Relaxed surfaces of ZrIrAl (Amm2)

Miller indices refer to the conventional cell with roughly a = 8.3 Å, b = 5.4 Å, c = 9.2 Å. A slab's termination, or an adsorbate's site, needn't be the most stable one. Unless it was free, the lattice is the bulk crystal's, which may come from another functional.

A (100) slab (4 Al, 4 Ir and 4 Zr atoms), relaxed in RPBE with the first 6 atoms held:
12
Lattice="5.3684 0 0 -2.6399 4.6744 0 0 0 21.5702" pbc="T T F"
Ir 2.656 0.036 9.912
Ir 4.003 2.344 9.912
Ir 1.331 2.356 9.912
Zr -2.638 4.673 11.39
Al -0.049 3.162 11.957
Zr 2.681 1.568 12.325
Zr 2.636 1.595 7.68
Al -0.037 3.155 7.722
Zr 5.312 0.033 8.535
Ir -1.515 4.018 13.763
Al -0.108 1.619 14.117
Al 1.266 3.972 14.117

A (100) slab (4 Al, 4 Ir and 4 Zr atoms), relaxed in RPBE with the first 6 atoms held:
12
Lattice="5.3684 0 0 -2.6399 4.6744 0 0 0 21.5702" pbc="T T F"
Zr 2.636 1.595 6.43
Al -0.037 3.155 6.472
Zr 5.312 0.033 7.285
Ir 2.656 0.036 8.662
Ir 4.003 2.344 8.662
Ir 1.331 2.356 8.662
Zr -2.58 4.639 10.219
Al 0.03 3.116 10.675
Zr 2.677 1.571 11.27
Ir -1.451 3.981 12.538
Al -0.063 1.595 12.886
Al 1.309 3.945 12.886

A (100) slab (4 Al, 4 Ir and 4 Zr atoms), relaxed in RPBE with the first 6 atoms held:
12
Lattice="5.3684 0 0 -2.6399 4.6744 0 0 0 21.5702" pbc="T T F"
Al -0.108 1.619 6.203
Al 1.266 3.972 6.203
Ir -1.515 4.018 6.558
Zr 2.681 1.568 7.996
Al -0.049 3.162 8.363
Zr -2.638 4.673 8.931
Ir 2.596 0.056 10.46
Ir 1.274 2.39 10.474
Ir 3.957 2.386 10.46
Zr 5.256 0.066 11.806
Zr 2.589 1.623 12.677
Al -0.091 3.187 12.654

A (100) slab with H added as an adsorbate (4 Al, 1 H, 4 Ir and 4 Zr atoms), relaxed in RPBE with the first 6 atoms held:
13
Lattice="5.3684 0 0 -2.6399 4.6744 0 0 0 21.5702" pbc="T T F"
Al -0.108 1.619 6.203
Al 1.266 3.972 6.203
Ir -1.515 4.018 6.558
Zr 2.681 1.568 7.996
Al -0.049 3.162 8.363
Zr -2.638 4.673 8.931
Ir 2.524 0.072 10.431
Ir 1.379 2.498 10.421
Ir 4.063 2.304 10.497
Zr 0.026 0.076 11.894
Al 0.047 3.201 12.603
Zr 2.622 1.616 12.689
H 0.716 1.239 13.442

A (100) slab with H added as an adsorbate (4 Al, 1 H, 4 Ir and 4 Zr atoms), relaxed in RPBE with the first 6 atoms held:
13
Lattice="5.3684 0 0 -2.6399 4.6744 0 0 0 21.5702" pbc="T T F"
Al -0.108 1.619 6.203
Al 1.266 3.972 6.203
Ir -1.515 4.018 6.558
Zr 2.681 1.568 7.996
Al -0.049 3.162 8.363
Zr -2.638 4.673 8.931
Ir 2.74 0.049 10.447
Ir 1.21 2.256 10.433
Ir 3.895 2.499 10.478
Zr 5.318 0.023 11.903
Al -0.016 3.168 12.61
Zr 2.553 1.565 12.687
H 0.658 1.182 13.447

A (100) slab (4 Al, 4 Ir and 4 Zr atoms), relaxed in RPBE with the first 6 atoms held:
12
Lattice="5.3684 0 0 -2.6399 4.6744 0 0 0 21.5702" pbc="T T F"
Al -0.108 1.619 6.203
Al 1.266 3.972 6.203
Ir -1.515 4.018 6.558
Zr 2.681 1.568 7.996
Al -0.049 3.162 8.363
Zr -2.638 4.673 8.931
Ir 2.682 0.038 10.465
Ir 1.225 2.292 10.475
Ir 3.908 2.447 10.457
Zr 5.26 0.047 11.816
Zr 2.584 1.602 12.682
Al -0.091 3.167 12.654
